Relaxed surfaces of Sn6SiO8 (P63mc)

Miller indices refer to the conventional cell with roughly a = 7.3 Å, c = 11.8 Å. A slab's termination, or an adsorbate's site, needn't be the most stable one. Unless it was free, the lattice is the bulk crystal's, which may come from another functional.

A (10-10) slab (32 O, 4 Si and 24 Sn atoms), relaxed in r2SCAN with the first 20 atoms held:
60
Lattice="7.3211 0 0 0 11.8479 0 0 0 26.8113" pbc="T T F"
Sn 3.661 0 11.221
O 0 5.664 11.292
O 0 10.191 11.292
Si 0 11.836 11.292
O 1.537 7.99 12.18
O 5.784 7.99 12.18
Sn 1.769 5.924 12.313
Sn 5.552 5.924 12.313
O 0 0.545 12.846
Sn 0 8.796 13.331
Sn 0 2.872 13.48
O 0 6.469 13.965
Sn 1.769 0 14.498
Sn 5.552 0 14.498
O 1.537 2.066 14.631
O 5.784 2.066 14.631
O 0 4.267 15.519
Si 0 5.912 15.519
O 0 11.588 15.519
Sn 3.661 5.924 15.59
Sn 3.661 3.347 7.22
O 3.661 5.297 7.885
Sn 1.799 0.448 8.337
Sn 5.523 0.448 8.337
O 2.196 2.49 8.55
O 5.125 2.49 8.55
O 3.661 11.834 9.102
Sn 0 5.985 9.214
Si 3.661 5.759 9.424
O 0 8.032 9.517
O 2.306 6.557 9.915
O 5.015 6.557 9.915
O 3.661 4.369 10.302
Sn 1.78 8.81 10.271
Sn 5.541 8.81 10.271
O 1.335 0.532 10.483
O 5.986 0.532 10.483
Sn 1.955 3.04 10.567
Sn 5.366 3.04 10.567
O 3.661 2.021 11.261
O 3.661 7.945 15.55
Sn 1.955 8.964 16.244
Sn 5.366 8.964 16.244
O 1.335 6.456 16.328
O 5.986 6.456 16.328
Sn 1.78 2.886 16.54
Sn 5.541 2.886 16.54
O 3.661 10.293 16.51
O 2.306 0.633 16.897
O 5.015 0.633 16.897
O 0 2.108 17.295
Si 3.661 11.683 17.387
Sn 0 0.061 17.597
O 3.661 5.91 17.709
O 2.196 8.413 18.262
O 5.125 8.413 18.262
Sn 1.799 6.372 18.474
Sn 5.523 6.372 18.474
O 3.661 11.221 18.926
Sn 3.661 9.271 19.592

A (11-20) slab (48 O, 6 Si and 36 Sn atoms), relaxed in r2SCAN with the first 38 atoms held:
90
Lattice="11.8479 0 0 0 12.6806 0 0 0 25.1387" pbc="T T F"
Sn 0 1.092 10.678
Sn 2.872 3.133 10.674
Sn 8.796 9.548 10.674
Sn 5.924 11.588 10.678
Sn 8.796 3.207 10.804
Sn 5.924 5.248 10.801
Sn 0 7.433 10.801
Sn 2.872 9.473 10.804
O 7.99 5.115 11.032
O 2.066 7.566 11.032
O 0.545 3.45 11.224
O 6.469 9.231 11.224
Sn 5.924 2.184 12.569
O 7.99 2.452 12.569
O 5.664 4.227 12.569
O 10.191 4.227 12.569
Si 11.836 4.227 12.569
O 0.545 5.781 12.569
Sn 8.796 6.266 12.569
Sn 2.872 6.415 12.569
O 6.469 6.9 12.569
O 4.267 8.454 12.569
Si 5.912 8.454 12.569
O 11.588 8.454 12.569
O 2.066 10.229 12.569
Sn 0 10.496 12.569
O 0.545 3.45 13.915
O 6.469 9.231 13.915
O 7.99 5.115 14.107
O 2.066 7.566 14.107
Sn 8.796 3.207 14.335
Sn 5.924 5.248 14.338
Sn 0 7.433 14.338
Sn 2.872 9.473 14.335
Sn 0 1.092 14.461
Sn 2.872 3.133 14.464
Sn 8.796 9.548 14.464
Sn 5.924 11.588 14.461
Sn 3.281 3.041 7.034
Sn 9.205 9.639 7.034
Sn 0.464 0.743 7.195
Sn 6.388 11.937 7.195
O 2.496 1.117 7.571
O 8.42 11.563 7.571
O 5.235 2.861 7.738
O 11.159 9.819 7.738
O 6.517 0.671 8.793
O 11.753 2.031 8.772
O 2.233 3.75 8.797
O 8.157 8.931 8.797
O 5.829 10.649 8.772
O 0.593 12.01 8.793
Sn 0.164 4.064 8.995
Sn 6.088 8.617 8.995
Si 5.711 2.089 9.068
Si 11.634 10.592 9.068
Sn 3.077 0 9.266
Sn 9.001 0 9.266
O 4.327 1.667 9.828
O 10.251 11.014 9.828
O 6.552 2.962 10.18
O 0.628 9.719 10.18
O 2.008 1.188 10.615
O 7.932 11.492 10.615
O 2.008 1.188 14.524
O 7.932 11.492 14.524
O 6.552 2.962 14.958
O 0.628 9.719 14.958
O 4.327 1.667 15.311
O 10.251 11.014 15.311
Sn 3.077 0 15.873
Sn 9.001 0 15.873
Si 5.711 2.089 16.071
Sn 0.164 4.064 16.144
Sn 6.088 8.617 16.144
Si 11.634 10.592 16.071
O 6.517 0.671 16.346
O 2.233 3.75 16.342
O 8.157 8.931 16.342
O 0.593 12.01 16.346
O 11.753 2.031 16.366
O 5.829 10.649 16.366
O 5.235 2.861 17.4
O 11.159 9.819 17.4
O 2.496 1.117 17.568
O 8.42 11.563 17.568
Sn 0.464 0.743 17.944
Sn 6.388 11.937 17.944
Sn 3.281 3.041 18.105
Sn 9.205 9.639 18.105

A (21-30) slab (80 O, 10 Si and 60 Sn atoms), relaxed in r2SCAN with the first 74 atoms held:
150
Lattice="11.8479 0 0 0 19.3699 0 0 0 28.5174" pbc="T T F"
Sn 5.924 12.406 11.409
O 4.267 2.767 11.463
Si 5.912 2.767 11.463
O 11.588 2.767 11.463
Sn 2.872 0.765 11.848
O 6.469 1.241 11.757
Sn 8.796 10.401 11.792
Sn 8.796 0.618 11.876
Sn 2.872 10.352 11.933
O 0.545 0.142 11.968
Sn 0 8.348 12.315
O 5.664 17.986 12.262
O 10.191 17.986 12.262
Si 11.836 17.986 12.262
O 6.469 10.194 12.391
O 2.066 8.523 12.517
O 6.469 3.784 12.638
Sn 5.924 15.981 12.648
O 7.99 16.243 12.597
Sn 5.924 6.203 12.728
Sn 2.872 4.102 13.004
O 7.99 6.115 12.981
O 2.066 2.186 13.14
Sn 8.796 4.2 13.117
Sn 0 2.099 13.393
O 0.545 4.517 13.483
O 2.066 11.428 13.524
Sn 0 11.691 13.473
O 7.99 19.149 13.604
O 0.545 17.478 13.73
Sn 5.924 19.323 13.806
O 4.267 9.685 13.859
Si 5.912 9.685 13.859
O 11.588 9.685 13.859
Sn 2.872 7.683 14.245
O 6.469 8.159 14.153
Sn 8.796 17.319 14.188
Sn 8.796 7.536 14.273
Sn 2.872 17.27 14.329
O 0.545 7.06 14.364
O 5.664 5.534 14.658
O 10.191 5.534 14.658
Si 11.836 5.534 14.658
Sn 0 15.266 14.712
O 6.469 17.111 14.787
O 2.066 15.441 14.914
Sn 5.924 3.529 15.044
O 7.99 3.791 14.994
O 6.469 10.702 15.034
Sn 5.924 13.121 15.125
Sn 2.872 11.02 15.4
O 7.99 13.033 15.377
O 2.066 9.104 15.537
Sn 8.796 11.117 15.513
Sn 0 9.016 15.789
O 0.545 11.435 15.88
O 2.066 18.346 15.92
Sn 0 18.608 15.87
O 7.99 6.696 16
O 0.545 5.026 16.126
Sn 5.924 6.871 16.202
O 4.267 16.603 16.256
Si 5.912 16.603 16.256
O 11.588 16.603 16.256
O 6.469 15.077 16.549
Sn 8.796 4.867 16.585
Sn 2.872 14.601 16.641
Sn 2.872 4.818 16.726
Sn 8.796 14.454 16.669
O 0.545 13.978 16.761
Sn 0 2.814 17.108
O 5.664 12.452 17.054
O 10.191 12.452 17.054
Si 11.836 12.452 17.054
Sn 3.284 15.804 7.203
Sn 0.406 13.611 7.619
Sn 6.347 12.043 7.942
O 5.233 15.636 7.858
O 2.44 13.99 7.978
Sn 9.168 9.743 8.207
O 8.384 11.744 8.361
Sn 0.418 17.22 8.794
O 11.118 10.047 8.861
O 11.771 15.21 8.921
O 2.444 16.774 8.932
O 6.493 13.699 9.299
Si 5.676 15.136 9.317
O 0.567 12.41 9.378
Sn 3.671 3.417 9.573
O 5.795 11.091 9.736
Sn 2.891 13.109 9.837
Sn 8.993 13.169 9.782
Sn 0.155 1.319 10.022
O 6.056 3.273 9.95
Si 11.621 11.091 9.98
O 2.181 1.627 10.099
O 8.14 9.419 10.087
O 4.291 14.825 10.14
O 6.511 16.203 10.243
Sn 6.069 9.146 10.35
Sn 5.913 18.801 10.35
O 7.966 18.593 10.582
O 10.248 11.663 10.659
Sn 8.72 16.653 10.672
Sn 2.97 16.323 10.926
O 1.854 14.534 10.998
Sn 11.654 14.733 10.98
O 0.478 16.999 11.025
O 2.189 4.495 11.089
Sn 0.167 4.804 11.209
O 0.638 10.464 11.235
O 7.937 12.294 11.361
O 2.013 2.925 17.156
O 6.562 4.755 17.282
Sn 6.091 10.415 17.309
O 8.113 10.724 17.428
Sn 5.73 0.486 17.538
O 7.778 0.685 17.519
O 6.402 17.59 17.492
Sn 8.894 18.266 17.592
Sn 2.796 17.936 17.845
O 4.324 3.556 17.858
O 2.042 15.996 17.935
Sn 0.146 6.074 18.168
Sn 11.837 15.788 18.168
O 0.587 18.386 18.274
O 10.215 0.394 18.378
O 2.216 5.8 18.431
O 8.105 13.593 18.418
Si 5.698 4.128 18.537
Sn 6.079 13.901 18.496
O 0.132 11.947 18.567
Sn 3.069 2.05 18.735
Sn 8.815 2.111 18.68
O 11.719 4.129 18.782
Sn 9.595 11.802 18.945
O 6.491 2.809 19.139
Si 11.6 0.083 19.2
O 0.569 1.52 19.219
O 5.847 0.01 19.597
O 8.368 17.815 19.585
O 5.194 5.172 19.656
Sn 6.342 17.369 19.724
O 2.46 3.475 20.157
Sn 3.244 5.476 20.31
O 8.364 1.229 20.539
Sn 0.423 3.176 20.575
O 11.157 18.953 20.659
Sn 6.329 1.608 20.898
Sn 9.208 18.785 21.314
